Relaxed surfaces of InGaSb2 (P-4m2)

Miller indices refer to the conventional cell with roughly a = 4.5 Å, c = 6.3 Å. A slab's termination, or an adsorbate's site, needn't be the most stable one. Unless it was free, the lattice is the bulk crystal's, which may come from another functional.

A (100) slab (2 Ga, 2 In and 4 Sb atoms), relaxed in RPBE with the first 4 atoms held:
8
Lattice="4.5896 0 0 0 6.5287 0 0 0 21.2244" pbc="T T F"
Ga 2.295 3.264 9.465
Sb 0 4.789 9.465
In 0 0 11.76
Sb 2.295 1.74 11.76
Sb 2.295 2.042 7.003
In 0 0.525 7.722
Ga 2.295 3.804 13.507
Sb 0 5.048 14.3

A (100) slab (2 Ga, 2 In and 4 Sb atoms), relaxed in RPBE with the first 4 atoms held:
8
Lattice="4.5896 0 0 0 6.5287 0 0 0 21.2244" pbc="T T F"
Sb 2.295 2.042 5.753
In 0 0.525 6.472
Ga 2.295 3.264 8.215
Sb 0 4.789 8.215
Sb 2.295 1.734 10.486
In 0 6.488 10.616
Ga 2.295 3.756 12.279
Sb 0 4.986 13.122

A (100) slab (2 Ga, 2 In and 4 Sb atoms), relaxed in RPBE with the first 4 atoms held:
8
Lattice="4.5896 0 0 0 6.5287 0 0 0 21.2244" pbc="T T F"
Sb 0 5.048 5.674
Ga 2.295 3.804 6.468
In 0 0 8.215
Sb 2.295 1.74 8.215
Sb 0 4.747 10.511
Ga 2.295 3.186 10.574
In 0 0.455 12.281
Sb 2.295 1.973 13.025

A (100) slab with H added as an adsorbate (4 Ga, 1 H, 4 In and 8 Sb atoms), relaxed in RPBE with the first 8 atoms held:
17
Lattice="4.5896 6.5287 0 -4.5896 6.5287 0 0 0 21.2244" pbc="T T F"
Sb -2.295 8.571 5.753
Sb 2.295 8.571 5.753
In 0 0.525 6.472
In 0 7.053 6.472
Ga -2.295 3.264 8.215
Ga 2.295 3.264 8.215
Sb 0 4.789 8.215
Sb 0 11.317 8.215
Sb -2.284 8.248 10.502
Sb 2.284 8.248 10.502
In 0 13.041 10.539
In 0 6.422 10.674
Ga -2.046 3.642 12.353
Ga 2.046 3.642 12.353
Sb 0 11.137 12.797
Sb 0 5.04 13.316
H 0 12.269 14.107

A (100) slab with H added as an adsorbate (4 Ga, 1 H, 4 In and 8 Sb atoms), relaxed in RPBE with the first 8 atoms held:
17
Lattice="4.5896 6.5287 0 -4.5896 6.5287 0 0 0 21.2244" pbc="T T F"
Sb -2.295 8.571 5.753
Sb 2.295 8.571 5.753
In 0 0.525 6.472
In 0 7.053 6.472
Ga -2.295 3.264 8.215
Ga 2.295 3.264 8.215
Sb 0 4.789 8.215
Sb 0 11.317 8.215
Sb 2.295 8.246 10.48
Sb -2.295 8.333 10.489
In -4.54 6.478 10.637
In -0.049 6.478 10.637
Ga -2.295 3.745 12.302
Ga 2.295 3.289 12.781
Sb 0.035 4.9 13.041
Sb -0.035 11.428 13.041
H -2.295 8.801 13.999

A (100) slab with H added as an adsorbate (4 Ga, 1 H, 4 In and 8 Sb atoms), relaxed in RPBE with the first 8 atoms held:
17
Lattice="4.5896 6.5287 0 -4.5896 6.5287 0 0 0 21.2244" pbc="T T F"
Sb 0 5.048 5.674
Sb 0 11.577 5.674
Ga -2.295 3.804 6.468
Ga 2.295 3.804 6.468
In 0 0 8.215
In 0 6.529 8.215
Sb -2.295 8.269 8.215
Sb 2.295 8.269 8.215
Ga 2.295 3.283 10.455
Sb -0.012 4.743 10.529
Sb 0.012 11.271 10.529
Ga 2.295 9.669 10.616
In 0.256 6.726 12.576
In 4.333 6.726 12.576
Sb -2.295 8.095 12.601
Sb 2.295 8.6 13.178
H -2.295 9.196 13.932

A (100) slab with OH added as an adsorbate (4 Ga, 1 H, 4 In, 1 O and 8 Sb atoms), relaxed in RPBE with the first 8 atoms held:
18
Lattice="4.5896 6.5287 0 -4.5896 6.5287 0 0 0 21.2244" pbc="T T F"
Sb -2.295 8.571 5.753
Sb 2.295 8.571 5.753
In 0 0.525 6.472
In 0 7.053 6.472
Ga -2.295 3.264 8.215
Ga 2.295 3.264 8.215
Sb 0 4.789 8.215
Sb 0 11.317 8.215
Sb 2.315 8.238 10.479
Sb -2.301 8.319 10.488
In -4.534 6.453 10.641
In -0.023 6.493 10.622
Ga -2.287 3.736 12.285
Ga -1.981 9.854 12.761
Sb 0.11 4.781 12.927
Sb 0.108 11.564 13.164
H -2.676 8.093 14.247
O -1.921 8.704 14.214

A (100) slab with OH added as an adsorbate (4 Ga, 1 H, 4 In, 1 O and 8 Sb atoms), relaxed in RPBE with the first 8 atoms held:
18
Lattice="4.5896 6.5287 0 -4.5896 6.5287 0 0 0 21.2244" pbc="T T F"
Sb 0 5.048 5.674
Sb 0 11.577 5.674
Ga -2.295 3.804 6.468
Ga 2.295 3.804 6.468
In 0 0 8.215
In 0 6.529 8.215
Sb -2.295 8.269 8.215
Sb 2.295 8.269 8.215
Sb 0 4.762 10.524
Sb 0 11.332 10.516
Ga -2.265 9.721 10.571
Ga 2.266 9.722 10.569
In -0.002 7.025 12.301
In 0.021 0.084 12.762
Sb -2.336 8.543 13.001
Sb 2.346 8.526 12.989
O 0.011 11.83 14.366
H 0.048 12.302 15.214

A (100) slab (4 Ga, 4 In and 8 Sb atoms), relaxed in RPBE with the first 8 atoms held:
16
Lattice="4.5896 6.5287 0 -4.5896 6.5287 0 0 0 21.2244" pbc="T T F"
Sb -2.295 8.571 5.753
Sb 2.295 8.571 5.753
In 0 0.525 6.472
In 0 7.053 6.472
Ga -2.295 3.264 8.215
Ga 2.295 3.264 8.215
Sb 0 4.789 8.215
Sb 0 11.317 8.215
Sb -2.301 8.263 10.486
Sb 2.288 8.263 10.486
In -0.009 6.486 10.62
In -0.008 13.017 10.619
Ga -2.295 3.754 12.284
Ga 2.293 3.756 12.28
Sb -0.001 4.988 13.127
Sb -0.001 11.514 13.125
